Relaxed point defects in Sr2Al2O5 (Ima2)

Each is one defect in a periodic cell, named by the atoms that it adds and removes. Nearby atoms may have rearranged, and its site needn't be the most stable one. Unless it was free, the lattice is the bulk crystal's, which may come from another functional.

O in place of one Sr atom (Al20O51Sr19, charge -4), loosely relaxed in r2SCAN:
90
Lattice="-7.4335 2.7735 8.1345 7.4335 2.7735 8.1345 -7.4335 8.3206 -2.7115" pbc="T T T"
O -2.245 3.093 -0.116
Al -7.13 8.333 -0.08
Sr -5.882 5.442 0.085
O -5.378 8.574 0.217
O -0.101 1.417 1.383
O -7.407 6.961 1.402
O -3.68 7.415 1.761
O -2.132 5.23 2.63
Sr -1.735 2.82 2.65
O -5.318 5.305 2.684
Sr -9.23 8.322 2.651
Sr -1.613 8.367 2.681
Al -3.701 6.003 2.769
Sr -5.753 8.389 2.756
O -0.205 1.386 4.027
O 0.107 4.182 4.008
O -0.007 6.894 4.017
O -11.159 9.434 3.967
O -7.619 9.703 4.041
O -7.434 6.977 4.09
O -3.663 6.579 4.447
O 1.881 2.574 5.35
O -5.285 3.17 5.332
O -1.884 8.533 5.348
O -4.967 8.858 5.256
Al -0.027 2.786 5.382
O -2.143 3.101 5.406
Sr -1.626 5.528 5.36
Sr -5.747 5.604 5.382
Al -7.778 8.348 5.411
Sr -1.591 11.044 5.448
Sr -5.842 11.062 5.4
Al -3.739 2.368 5.506
Al 3.522 3.144 5.512
Sr 1.625 5.696 5.467
Al -3.525 7.976 5.516
O -9.584 8.169 5.532
Al 0.099 8.466 5.457
Al -11.328 9.067 5.727
O -11.286 10.822 6.213
O 0.062 4.168 6.732
O -7.312 6.967 6.733
O -7.519 9.674 6.713
O -7.548 4.203 6.754
O -0.147 6.927 6.803
O 0.051 9.731 6.869
O 3.669 3.78 7.121
O -3.666 7.294 7.137
O -11.211 8.826 7.584
O -2.592 10.493 7.852
O -5.353 5.419 8.039
O 1.969 5.78 8.047
Sr -5.746 8.403 8.013
Al -11.159 10.597 8.03
O -5.554 10.894 8.049
Sr -1.72 2.874 8.12
O -2.069 5.308 8.051
Al -7.172 5.433 8.125
Al -0.092 5.545 8.126
Sr -1.655 8.37 8.135
Al -7.464 11.054 8.117
O -9.379 11.209 8.139
Al -3.932 11.495 8.106
Al 3.613 5.18 8.171
Al -3.699 5.915 8.248
Sr -9.06 8.208 8.185
O 0.049 4.196 9.479
O -7.256 6.896 9.466
O -7.473 9.673 9.48
O -0.181 6.921 9.564
O -3.743 12.359 9.577
O 3.613 4.541 9.763
O -3.669 6.493 9.918
O -5.279 8.608 10.701
Sr -5.748 5.442 10.84
Sr 1.64 5.65 10.841
Al -7.312 8.321 10.79
O -2.122 8.611 10.832
Al -0.16 8.355 10.877
Sr -5.686 11.072 10.933
Sr -1.668 5.383 10.982
Al -3.71 7.896 10.968
O -0.13 6.994 12.25
O -7.31 12.541 12.187
O 0.177 4.222 12.268
O -3.793 7.354 12.625
O -2.539 4.987 13.306
O -5.468 10.921 13.649
Al 0.353 5.604 13.702
Sr -1.732 8.407 13.667

O in place of one Sr atom (Al20O51Sr19, charge -1, atomic moments summing to 0.9 μB), loosely relaxed in r2SCAN:
90
Lattice="-7.4335 2.7735 8.1345 7.4335 2.7735 8.1345 -7.4335 8.3206 -2.7115" pbc="T T T"
Al -7.064 8.359 -0.092
O -2.098 2.969 -0.046
Sr -5.706 5.436 0.041
O -5.275 8.686 0.084
O -7.272 6.965 1.289
O -7.554 9.665 1.324
O -0.166 1.367 1.412
O -3.71 7.276 1.753
O -2.126 5.229 2.648
Sr -9.138 8.204 2.566
O -5.351 5.288 2.704
Al -7.374 5.517 2.74
Al -0.089 5.508 2.669
Sr -1.662 8.34 2.747
Sr -1.731 2.773 2.755
Sr -5.729 8.422 2.819
Al -3.723 5.932 2.861
O 0.056 4.173 4.033
O -7.36 6.939 4.042
O -0.05 6.868 4.036
O -7.673 9.67 4.062
O -11.13 10 4.379
O -3.673 6.558 4.487
O -5.283 3.111 5.22
O -2.112 3.069 5.34
O -4.988 8.821 5.295
O 1.868 2.586 5.404
Al -0.05 2.763 5.418
Sr -1.636 5.507 5.449
Sr 1.64 5.551 5.441
O -9.658 7.961 5.357
Al -7.812 8.29 5.383
Al 0.13 8.296 5.437
O -1.87 8.467 5.398
Sr -5.846 11.02 5.434
Al -3.73 2.382 5.535
Al 3.53 3.106 5.542
Sr -5.728 5.558 5.533
Al -11.256 8.757 5.54
Sr -1.615 10.942 5.464
Al -3.537 7.954 5.562
O -7.447 6.962 6.714
O -7.647 9.656 6.722
O -7.568 4.137 6.767
O 0.055 4.137 6.791
O -0.019 6.945 6.797
O 0.206 9.698 6.799
O 3.704 3.727 7.166
O -3.687 7.262 7.173
O -11.158 9.328 7.192
O -4.604 4.56 7.736
O -2.518 10.477 7.933
Sr -5.791 8.364 8.036
Sr -1.783 2.898 8.143
O -1.9 5.398 8.111
Al -7.563 5.458 8.144
O 2.114 5.794 8.076
O -5.55 10.856 8.1
Al -7.472 11.062 8.124
O -9.493 11.341 8.072
Al -0.024 5.545 8.167
O -5.609 5.604 8.198
Sr -9.157 8.225 8.16
Sr -1.618 8.33 8.159
Al -3.899 11.426 8.215
Al 3.708 5.084 8.252
Al -3.563 5.902 8.266
Al -11.131 10.717 8.266
O 0.083 4.172 9.543
O -7.398 6.9 9.461
O -0.039 6.927 9.546
O -7.586 9.67 9.472
O -7.306 12.484 9.612
O -3.743 12.118 9.821
O 3.668 4.516 9.893
O -3.659 6.417 9.93
O -5.267 8.55 10.66
Sr -5.787 5.547 10.834
O -2.06 8.523 10.799
Sr 1.667 5.599 10.856
Al -3.685 7.861 10.937
Sr -5.728 10.951 10.862
Sr -1.645 5.456 11.016
O -7.254 12.483 12.211
O -0.065 6.937 12.27
O -3.77 7.275 12.594
O -2.535 4.932 13.361
Sr -1.707 8.288 13.549
O -5.37 10.735 13.504
Al 0.379 5.589 13.678

O in place of one Sr atom (Al20O51Sr19, charge -3, atomic moments summing to 0.9 μB), loosely relaxed in r2SCAN:
90
Lattice="-7.4335 2.7735 8.1345 7.4335 2.7735 8.1345 -7.4335 8.3206 -2.7115" pbc="T T T"
Al -7.111 8.321 -0.066
O -2.155 3.034 -0.047
Sr -5.768 5.457 0.054
O -5.305 8.651 0.085
O -7.558 9.647 1.344
O -0.162 1.384 1.425
O -7.289 6.944 1.395
O -11.196 9.603 1.65
O -3.708 7.281 1.753
Sr -9.212 8.292 2.599
O -5.319 5.247 2.715
O -2.132 5.21 2.662
Al -0.084 5.531 2.696
Sr -1.737 2.749 2.752
Al -3.717 5.933 2.848
Sr -5.77 8.392 2.836
Sr -1.643 8.358 2.766
O 0.082 4.175 4.037
O -0.064 6.868 4.047
O -7.383 6.931 4.093
O -7.657 9.652 4.106
O -11.081 9.832 4.303
O -3.677 6.605 4.445
O -1.989 2.997 5.342
O -5.409 3.058 5.288
O -5.001 8.841 5.304
O 1.871 2.559 5.412
Al -0.066 2.754 5.416
Sr 1.617 5.574 5.432
O -9.632 7.931 5.445
Al -7.781 8.276 5.419
O -1.909 8.51 5.42
Sr -5.834 11.034 5.449
Al 3.526 3.104 5.516
Sr -5.719 5.518 5.514
Sr -1.68 5.491 5.483
Al 0.082 8.373 5.468
Sr -1.597 10.984 5.506
Al -3.559 7.956 5.558
Al -11.238 8.71 5.571
Al -3.736 2.642 5.706
O -7.397 6.963 6.743
O -7.609 4.143 6.783
O 0.058 4.141 6.805
O -3.681 4.32 6.83
O -0.059 6.929 6.802
O -7.626 9.662 6.757
O 0.125 9.684 6.87
O 3.698 3.774 7.117
O -3.692 7.218 7.135
O -11.172 9.312 7.208
O -9.55 11.367 8.039
Sr -1.782 2.903 8.148
Al -3.719 5.717 8.099
O 2.086 5.811 8.067
Sr -5.762 8.33 8.085
O -2.518 10.508 8.095
O -5.532 10.856 8.144
Al 3.684 5.117 8.225
Al -7.383 5.447 8.157
O -1.913 5.422 8.216
O -5.53 5.497 8.156
Al -0.03 5.552 8.175
Sr -9.135 8.21 8.175
Sr -1.656 8.299 8.179
Al -7.442 11.077 8.159
Al -11.152 10.705 8.268
Al -3.903 11.487 8.28
O 0.098 4.163 9.531
O -7.383 6.925 9.499
O -7.6 9.679 9.489
O -0.045 6.926 9.56
O -7.349 12.464 9.551
O 3.647 4.46 9.824
O -3.706 6.438 9.809
O -5.232 8.64 10.661
Sr -5.792 5.524 10.821
O -2.074 8.53 10.807
Sr 1.657 5.59 10.906
Al -3.696 7.844 10.884
Al -0.024 8.322 10.883
Sr -5.708 11.076 10.915
Sr -1.675 5.466 10.959
O -7.333 12.471 12.213
O -0.12 6.947 12.254
O -3.801 7.244 12.537
O -2.509 4.968 13.349
O -5.382 10.749 13.549
Sr -1.725 8.273 13.589
Al 0.269 5.549 13.703

O in place of one Al atom (Al19O51Sr20, charge +1), loosely relaxed in r2SCAN:
90
Lattice="-7.4335 2.7735 8.1345 7.4335 2.7735 8.1345 -7.4335 8.3206 -2.7115" pbc="T T T"
O -2.136 3.074 -0.118
O -5.359 8.582 -0.086
Sr -5.764 5.567 -0.016
Al -7.534 8.305 -0.017
O -0.16 1.422 1.315
O -7.342 6.94 1.345
O -7.597 9.688 1.345
O -3.713 7.378 1.763
O -5.328 5.296 2.618
O -2.101 5.298 2.62
Al -7.37 5.545 2.685
Al -0.071 5.544 2.683
Sr -9.121 8.224 2.732
Sr -5.788 8.429 2.661
Sr -1.637 8.429 2.659
Sr -1.715 2.844 2.774
Al -3.715 5.98 2.822
O -7.308 6.929 4.043
O -0.12 6.929 4.044
O -7.557 9.739 4.045
O 0.043 4.182 4.062
O -3.714 6.513 4.489
O -11.145 10.069 4.467
O 2.076 2.571 5.335
O -5.358 8.577 5.259
O -2.07 8.581 5.26
Al -0.053 2.79 5.412
O -5.327 3.071 5.386
O -2.096 3.068 5.38
Sr -5.751 5.518 5.443
Sr -1.68 5.517 5.448
Sr 1.611 5.628 5.363
O -9.51 8.06 5.371
Al -7.388 8.317 5.393
Al -0.041 8.318 5.394
Sr -5.762 10.989 5.392
Sr -1.663 10.992 5.389
Al 3.716 3.221 5.542
Al -3.715 7.958 5.483
Sr -13.197 11.094 5.465
Sr -9.088 11.094 5.463
Al -3.712 2.388 5.563
Al -11.146 8.697 5.551
O -7.488 4.199 6.817
O 0.057 4.203 6.82
O -7.316 6.929 6.793
O -0.116 6.927 6.796
O -7.491 9.687 6.758
O 0.066 9.688 6.758
O 3.719 3.685 7.243
O -3.697 7.579 7.18
O -11.146 9.351 7.173
O -2.711 5.052 7.978
O -4.954 5.161 8.045
O 2.148 5.852 8.017
O -9.492 11.348 8.05
Al -7.747 5.584 8.124
Al 0.331 5.583 8.124
Sr -9.096 8.336 8.117
O -5.334 10.816 8.057
O -2.09 10.822 8.059
Al -7.325 11.073 8.12
Al 3.722 5.116 8.238
Sr -5.739 8.334 8.178
Sr -1.681 8.345 8.181
Al -11.144 10.75 8.245
Al -3.713 11.486 8.24
O -3.781 5.81 8.302
O 0.164 4.196 9.448
O -7.392 6.897 9.459
O -0.042 6.89 9.457
O -7.514 9.71 9.48
O -7.256 12.459 9.484
O 3.721 4.568 9.892
O -3.714 12.127 9.87
O -3.705 6.215 10.412
O -5.307 8.537 10.756
O -2.103 8.534 10.762
Sr -1.557 5.445 10.865
Sr -5.863 5.452 10.85
Sr 1.722 5.616 10.909
Sr -5.737 10.993 10.866
Al -3.708 7.85 11.061
O -0.034 6.953 12.199
O -7.302 12.512 12.181
O -3.712 7.524 12.799
O -2.086 5.334 13.468
Al 0.077 5.563 13.55
Sr -1.604 8.401 13.502
O -5.346 10.832 13.505

O in place of one Al atom (Al19O51Sr20, charge -1), loosely relaxed in r2SCAN:
90
Lattice="-7.4335 2.7735 8.1345 7.4335 2.7735 8.1345 -7.4335 8.3206 -2.7115" pbc="T T T"
O -7.491 8.306 -0.335
O -1.86 3.032 -0.011
Sr -5.777 5.469 0.178
O -0.149 1.19 1.513
O -7.337 6.667 1.583
O -3.862 7.315 1.594
O -1.959 5.403 2.566
Sr -5.882 8.316 2.606
O -5.022 4.985 2.661
Al -3.617 5.952 2.736
Sr -1.702 8.298 2.705
Sr -9.038 8.283 2.847
Sr -1.663 2.903 2.889
O -0.096 6.914 4.037
O 0.2 4.272 4.121
O -7.262 6.962 4.192
O -7.463 9.733 4.189
O -0.185 1.637 4.327
O -3.677 6.776 4.27
O -11.205 10.024 4.377
O -2.69 3.471 5.141
O -5.558 2.842 5.33
Sr -5.632 5.387 5.288
O -9.962 7.768 5.277
Al -0.059 8.21 5.299
Sr -1.718 5.551 5.401
O -1.945 8.504 5.397
O -5.213 8.711 5.375
Al -3.894 2.328 5.452
O 2.126 2.504 5.492
Al 0.292 2.851 5.511
Al -3.628 7.985 5.545
Al -7.046 8.369 5.453
Al -11.37 8.687 5.522
Sr -9.128 11.032 5.455
Sr -1.707 10.968 5.517
Al 3.739 3.166 5.603
Sr 1.731 5.693 5.55
O -7.189 7.039 6.748
O -7.528 4.167 6.822
O 0.075 4.17 6.794
O -0.163 6.946 6.836
O -7.417 9.654 6.779
O 0.19 9.887 6.929
O -3.682 7.075 7.012
O -11.245 9.371 7.117
O 3.821 3.84 7.203
O -3.223 10.053 7.477
O -5.443 5.294 8.036
Al -7.312 5.724 7.972
O 2.434 6.011 8.012
O -2.178 5.15 8.111
Sr -9.03 8.289 8.087
Al -10.951 10.74 8.137
O -9.26 11.058 8.127
Sr 1.74 2.827 8.25
Sr -5.727 2.878 8.18
Al -0.342 5.5 8.167
Sr -1.678 8.44 8.186
Sr -5.537 8.507 8.196
Al -7.434 11.061 8.164
O -5.61 11.122 8.17
Al -3.911 11.435 8.195
Al 3.927 5.215 8.298
Al -3.787 5.859 8.26
O -0.001 4.163 9.439
O -0.275 6.785 9.532
O -7.218 6.882 9.484
O -7.429 9.665 9.507
O -7.477 12.47 9.527
O -3.764 6.733 9.768
O -3.606 11.991 9.838
O 3.84 4.518 9.91
O -4.262 3.818 10.245
Sr 1.574 5.543 10.792
Al -7.363 8.338 10.84
Sr -5.811 11.103 10.849
Sr -1.877 5.293 10.888
Sr -5.808 5.449 10.89
Al -0.301 8.188 10.892
O -2.119 8.602 10.894
O -5.295 8.71 10.853
Al -3.736 7.956 11.002
O -0.19 6.929 12.217
O -7.397 12.491 12.268
O -3.734 7.239 12.587
O -2.14 5.19 13.547
Al -0.051 5.502 13.577
Sr -1.661 8.385 13.619
O -5.603 10.946 13.566

O in place of one Al atom (Al19O51Sr20, charge -3), loosely relaxed in r2SCAN:
90
Lattice="-7.4335 2.7735 8.1345 7.4335 2.7735 8.1345 -7.4335 8.3206 -2.7115" pbc="T T T"
O -2.105 3.013 -0.156
Sr -5.8 5.507 -0.168
Al -7.593 8.255 -0.06
O -5.421 8.514 -0.113
O -0.248 1.36 1.341
O -7.3 6.903 1.336
O -7.646 9.68 1.323
O -3.731 7.455 1.776
O -2.094 5.319 2.494
O -5.188 5.272 2.579
Sr -5.802 8.511 2.623
Sr -1.744 2.861 2.727
Al -7.034 5.53 2.685
Al -0.123 5.527 2.711
Sr -9.109 8.149 2.702
Al -3.643 6.04 2.809
O -0.042 4.161 4.037
O -7.232 6.915 3.979
O -0.221 6.966 4.008
O -7.603 9.748 4.015
O -3.687 6.56 4.457
O -11.095 10.078 4.465
O -2.138 8.689 5.126
O -5.373 8.61 5.195
O 2.019 2.629 5.326
O -5.347 3.004 5.319
Al 3.717 3.337 5.28
O -9.419 8.072 5.338
Al -0.261 8.363 5.343
Sr -5.753 11.013 5.285
Al -0.086 2.835 5.397
O -2.171 3.149 5.358
Sr -8.928 5.629 5.351
Sr 1.432 5.667 5.412
Al -7.395 8.373 5.369
Al -3.732 8.011 5.469
Al -11.051 8.688 5.526
Al -3.727 2.383 5.56
Sr -5.623 5.519 5.628
Sr -1.927 5.561 5.9
O -7.318 6.992 6.725
O -0.121 7.058 6.699
O -7.471 9.726 6.741
O -0.003 9.69 6.711
O 0.08 4.144 6.779
O -7.462 4.173 6.775
O 3.715 3.628 7.124
O -3.669 7.497 7.09
O -11.117 9.304 7.182
O -4.482 4.693 7.63
Sr 5.748 2.747 8.021
O 2.105 5.791 8.004
O -9.627 11.444 8.016
Al 3.715 5.069 8.114
Al -7.542 5.526 8.128
Sr -9.032 8.296 8.067
O -5.25 10.695 8.116
O -2.082 10.73 8.101
Al -7.144 11.031 8.091
Sr -5.779 2.78 8.153
Sr -1.708 3.001 8.226
Al 0.129 5.524 8.213
Sr -5.646 8.182 8.193
Al -11.198 10.735 8.224
Al -3.671 11.429 8.227
O -5.549 5.543 8.291
O -1.653 5.461 8.311
Sr -1.745 8.161 8.291
O -7.489 9.717 9.447
O -7.22 12.447 9.448
O 0.353 4.106 9.527
O -7.443 6.883 9.453
O 0.149 6.963 9.528
O 3.743 4.441 9.783
O -3.687 12.135 9.838
O -2.475 8.592 10.654
Sr -9.068 11.288 10.678
Sr -5.871 5.426 10.818
Sr -1.575 5.5 10.766
O -5.474 8.383 10.83
Sr 1.8 5.584 10.88
Sr -5.732 10.948 10.905
Al -3.87 7.853 11.346
O -3.736 6.096 11.458
O -7.312 12.495 12.144
O 0.065 6.985 12.156
O -3.757 7.928 13.121
O -1.967 5.484 13.449
O -5.19 10.771 13.42
Al 0.07 5.586 13.501

O in place of one Al atom (Al19O51Sr20, charge -5), loosely relaxed in r2SCAN:
90
Lattice="-7.4335 2.7735 8.1345 7.4335 2.7735 8.1345 -7.4335 8.3206 -2.7115" pbc="T T T"
O -2.189 3.118 -0.119
O -5.541 8.453 -0.107
Al -7.53 8.264 -0.021
O -0.292 1.394 1.418
O -7.321 6.835 1.398
O -7.504 9.662 1.365
O -3.72 7.314 1.694
O -5.173 5.179 2.628
O -2.111 5.253 2.63
Al -6.98 5.504 2.741
Sr -5.778 8.429 2.674
Sr -1.753 2.786 2.815
Al -0.156 5.521 2.779
Al -3.655 5.983 2.824
Sr -9.144 8.446 2.773
O -7.23 6.887 4.029
O -0.022 4.098 4.124
O -0.305 6.977 4.064
O -7.429 9.751 4.064
O -3.757 1.469 4.227
O -11.197 9.755 4.268
O -3.723 6.627 4.41
O 2.499 2.344 5.063
O -2.231 8.797 5.129
O -5.378 8.615 5.295
O -1.95 2.825 5.409
Al -0.166 2.781 5.429
O -5.574 2.913 5.383
Al 3.885 3.286 5.422
Sr 1.484 5.585 5.42
Sr -8.924 5.69 5.429
O -9.296 8.143 5.409
Al -0.4 8.395 5.369
Sr -5.695 11 5.4
Al -3.748 8.003 5.482
Al -7.337 8.385 5.457
Al -10.978 8.609 5.526
Al -3.755 2.634 5.683
Sr -5.507 5.473 5.86
Sr -1.921 5.467 5.885
O -3.727 4.087 6.695
O -0.177 7.116 6.679
O 0.003 9.736 6.704
O 0.202 4.069 6.81
O -7.604 4.175 6.803
O -7.304 7.029 6.805
O -7.475 9.772 6.791
O -3.637 7.362 7.042
O 3.711 3.769 7.085
O -11.121 9.347 7.118
Sr 1.583 8.265 7.911
O -9.957 11.679 7.929
Sr -5.694 2.992 8.094
O 2.066 5.794 8.05
Sr -9.035 8.327 8.123
Sr 5.733 2.811 8.171
Sr -1.795 3.012 8.205
Al 3.683 5.13 8.175
Al -7.509 5.564 8.238
O -5.215 10.634 8.198
Al -11.323 10.708 8.202
O -2.035 10.793 8.172
Al -7.042 10.98 8.164
O -5.736 5.422 8.313
O -1.571 5.402 8.298
Al 0.186 5.458 8.308
Al -3.654 11.423 8.329
Sr -5.525 7.988 8.36
Sr -1.88 8.062 8.455
O -7.559 9.722 9.468
O -7.278 12.374 9.455
O 0.391 4.079 9.584
O -7.534 6.925 9.558
O 0.133 6.943 9.565
O 3.716 4.294 9.707
O -3.591 6.829 10.095
O -3.307 9.605 10.535
Sr -1.644 5.535 10.744
Sr -9.083 11.248 10.689
Sr -5.732 5.491 10.771
Sr 1.805 5.515 11.013
O -5.723 8.396 10.981
Sr -5.597 11.008 11.032
Al -3.995 8.152 11.093
O -0.048 7 12.157
O -7.355 12.476 12.211
O -3.637 7.62 12.737
O -1.93 5.417 13.405
O -4.957 10.445 13.55
Al 0.024 5.567 13.551

O in place of one Al atom (Al19O51Sr20, charge -2, atomic moments summing to 0.9 μB), loosely relaxed in r2SCAN:
90
Lattice="-7.4335 2.7735 8.1345 7.4335 2.7735 8.1345 -7.4335 8.3206 -2.7115" pbc="T T T"
O -2.166 3.047 -0.18
Sr -5.8 5.497 -0.166
Al -7.568 8.259 -0.054
O -5.44 8.53 -0.118
O -0.232 1.405 1.304
O -7.304 6.9 1.341
O -7.637 9.677 1.318
O -3.737 7.448 1.77
O -2.085 5.321 2.493
O -5.191 5.264 2.584
Sr -5.805 8.502 2.639
Al -7.034 5.527 2.674
Al -0.12 5.541 2.716
Sr -9.12 8.159 2.698
Sr -1.762 2.855 2.766
Al -3.644 6.035 2.801
O -0.049 4.172 4.039
O -7.238 6.909 3.99
O -0.219 6.973 4.016
O -7.607 9.743 4.021
O -3.688 6.569 4.446
O -11.091 10.033 4.439
O -5.39 8.594 5.214
O -2.136 8.676 5.161
O 1.995 2.637 5.325
Al 3.706 3.34 5.261
Sr -8.948 5.626 5.318
Sr -5.761 11.011 5.286
Sr -1.702 11.055 5.32
Al -0.073 2.835 5.409
O -5.342 3.05 5.397
O -2.157 3.143 5.365
Sr 1.437 5.666 5.428
O -9.402 8.069 5.368
Al -7.407 8.372 5.374
Al -0.258 8.364 5.357
Sr -13.204 11.082 5.444
Al -3.741 8.005 5.48
Al -11.05 8.668 5.526
Al -3.72 2.391 5.559
Sr -5.64 5.547 5.585
Sr -1.88 5.564 5.818
O -0.13 7.064 6.713
O 0.021 9.71 6.708
O 0.061 4.149 6.786
O -7.452 4.216 6.81
O -7.312 6.946 6.772
O -7.47 9.712 6.752
O 3.706 3.622 7.107
O -3.709 7.467 7.096
O -11.134 9.326 7.164
O -4.107 4.649 7.601
O 2.071 5.779 8.002
O -9.648 11.455 8.019
Al 3.675 5.064 8.097
Al -7.76 5.563 8.113
Sr -9.057 8.344 8.078
O -5.256 10.7 8.107
O -2.07 10.752 8.088
Al -7.144 11.041 8.096
Sr -1.715 2.987 8.226
O -5.113 5.305 8.248
Al 0.104 5.521 8.207
Sr -5.672 8.22 8.181
Al -11.217 10.743 8.225
Al -3.672 11.434 8.211
O -1.703 5.474 8.306
Sr -1.769 8.167 8.289
O -7.43 6.858 9.423
O 0.322 4.102 9.527
O 0.124 6.953 9.528
O -7.491 9.725 9.453
O -7.214 12.451 9.464
O 3.739 4.443 9.764
O -3.706 12.171 9.809
O -2.496 8.6 10.658
Sr -9.074 11.288 10.688
Sr -5.893 5.438 10.827
Sr -1.584 5.499 10.774
O -5.494 8.365 10.82
Sr 1.791 5.577 10.881
Sr -5.729 10.954 10.92
Al -3.887 7.865 11.348
O -3.748 6.11 11.457
O 0.072 6.985 12.167
O -7.315 12.511 12.158
O -3.769 7.933 13.116
O -5.197 10.765 13.428
O -1.959 5.5 13.46
Al 0.058 5.591 13.514

O in place of one Al atom (Al19O51Sr20, charge -4, atomic moments summing to 0.9 μB), loosely relaxed in r2SCAN:
90
Lattice="-7.4335 2.7735 8.1345 7.4335 2.7735 8.1345 -7.4335 8.3206 -2.7115" pbc="T T T"
O -2.185 3.109 -0.111
O -5.56 8.448 -0.079
Al -7.538 8.253 -0.011
O -0.261 1.388 1.408
O -7.338 6.838 1.404
O -7.552 9.699 1.387
O -3.726 7.324 1.705
O -5.175 5.183 2.639
O -2.095 5.255 2.593
Al -6.987 5.503 2.736
Sr -5.787 8.441 2.674
Sr -1.749 2.791 2.78
Al -0.145 5.522 2.784
Al -3.646 5.981 2.814
Sr -9.135 8.412 2.785
O -7.24 6.882 4.034
O -0.05 4.107 4.129
O -0.306 6.975 4.07
O -7.456 9.766 4.071
O -3.741 1.467 4.239
O -11.206 9.78 4.297
O -3.705 6.614 4.406
O 2.495 2.346 5.06
O -2.224 8.793 5.127
O -5.385 8.604 5.28
Al -0.195 2.804 5.447
O -5.557 2.959 5.41
Al 3.888 3.282 5.41
Sr 1.508 5.571 5.424
Sr -8.95 5.688 5.441
O -9.297 8.151 5.421
Al -0.393 8.396 5.369
Sr -5.688 11.002 5.395
O -2.013 2.924 5.47
Al -3.747 8.002 5.466
Al -7.345 8.388 5.459
Al -10.98 8.615 5.542
Al -3.792 2.6 5.676
Sr -5.566 5.516 5.751
Sr -1.882 5.538 5.86
O -3.712 4.104 6.703
O -0.164 7.118 6.686
O 0.003 9.733 6.706
O 0.2 4.078 6.809
O -7.602 4.177 6.806
O -7.291 7.009 6.802
O -7.457 9.761 6.802
O -3.636 7.356 7.024
O 3.708 3.783 7.069
O -11.128 9.356 7.13
Sr 1.588 8.255 7.926
O -9.963 11.69 7.944
Sr -5.748 2.909 8.131
O 2.06 5.79 8.066
Sr -9.026 8.314 8.128
Sr 5.712 2.808 8.172
Al 3.681 5.129 8.18
Al -7.489 5.539 8.204
O -5.207 10.634 8.201
Al -11.328 10.718 8.216
O -2.025 10.805 8.167
Al -7.028 10.979 8.175
Sr -1.753 2.989 8.26
O -5.681 5.367 8.266
O -1.58 5.395 8.286
Al 0.18 5.458 8.302
Al -3.647 11.42 8.335
Sr -5.512 7.996 8.353
Sr -1.893 8.065 8.446
O -7.484 6.888 9.535
O -7.545 9.719 9.474
O -7.251 12.388 9.467
O 0.382 4.074 9.588
O 0.117 6.942 9.569
O 3.719 4.288 9.711
O -3.598 6.835 10.059
O -3.334 9.609 10.498
Sr -1.659 5.534 10.748
Sr -9.083 11.254 10.686
Sr -5.713 5.481 10.784
Sr 1.809 5.519 10.995
O -5.725 8.388 10.988
Sr -5.601 10.97 11.032
Al -3.999 8.146 11.074
O -0.04 7.002 12.167
O -7.339 12.478 12.215
O -3.621 7.606 12.704
O -1.918 5.421 13.414
O -4.944 10.435 13.541
Al 0.016 5.565 13.551

Sr in place of one O atom (Al20O49Sr21, charge +2), loosely relaxed in r2SCAN:
90
Lattice="-7.4335 2.7735 8.1345 7.4335 2.7735 8.1345 -7.4335 8.3206 -2.7115" pbc="T T T"
O -2.12 3.083 -0.044
Sr -5.779 5.526 0.029
Al -7.732 8.297 0.005
O -7.335 6.96 1.348
O -7.515 9.658 1.307
O -0.15 1.362 1.353
O -3.685 7.253 1.926
O -2.094 5.237 2.728
O -5.362 5.265 2.719
Al -7.405 5.532 2.727
Al -0.072 5.528 2.712
Sr -1.65 8.347 2.741
Sr -5.763 8.357 2.702
Sr -1.703 2.833 2.788
Sr -9.097 8.242 2.79
Al -3.721 5.864 2.979
O -7.413 9.662 4.01
O 0.14 4.149 4.06
O -7.327 6.91 4.083
O -0.111 6.895 4.075
O -11.17 10.298 4.617
O -3.718 6.384 4.66
Sr -8.762 11.028 5.241
O 2.079 2.508 5.345
O -2.083 8.532 5.335
O -5.311 8.558 5.29
Al 0.179 2.758 5.366
O -5.346 3.014 5.391
O -2.069 2.985 5.402
Sr 1.709 5.668 5.376
O -9.686 8.088 5.372
Al -7.228 8.272 5.418
Al -0.077 8.272 5.423
Sr -1.792 10.986 5.427
Al 3.699 3.169 5.504
Sr -5.827 5.4 5.468
Sr -1.604 5.41 5.469
Sr -5.653 11.019 5.481
Al -3.718 2.393 5.601
Al -3.706 7.895 5.554
Al -11.241 8.829 5.611
O -7.454 9.658 6.739
O -7.677 4.15 6.778
O 0.232 4.145 6.767
O -7.345 6.936 6.78
O -0.072 6.932 6.794
O 0.023 9.71 6.804
O 3.711 3.813 7.143
O -11.264 9.516 7.25
O -3.749 7.641 7.281
Sr -6.104 2.742 7.971
O -5.209 5.233 8.001
O -2.234 5.295 7.967
Al -7.654 5.58 8.124
Al 0.213 5.567 8.126
O 2.12 5.86 8.083
Sr -9.138 8.327 8.091
O -2.146 10.806 8.112
O -5.38 10.852 8.123
Al -7.446 11.104 8.127
O -9.404 11.267 8.057
Al -3.742 6.193 8.161
Sr -1.617 8.348 8.194
Sr -5.843 8.419 8.219
Al 3.715 5.161 8.267
Al -3.757 11.486 8.324
Al -11.091 10.789 8.533
Sr -3.646 3.701 8.968
O 0.135 4.177 9.449
O -7.393 6.899 9.484
O -0.058 6.906 9.5
O -7.574 9.696 9.497
O 3.71 4.501 9.891
O -3.72 6.515 9.88
O -3.72 12.069 9.976
Sr -5.81 5.518 10.84
Sr -1.643 5.513 10.847
O -5.326 8.6 10.765
O -2.087 8.58 10.765
Sr -5.817 11.028 10.847
Sr 1.673 5.59 10.926
Al -3.713 7.928 10.942
O 0.066 4.157 12.189
O -0.16 6.933 12.209
O -7.457 12.465 12.163
O -3.717 7.319 12.574
O -2.124 5.254 13.479
Al -0.196 5.531 13.505
Sr -1.723 8.451 13.531
O -5.416 10.949 13.499
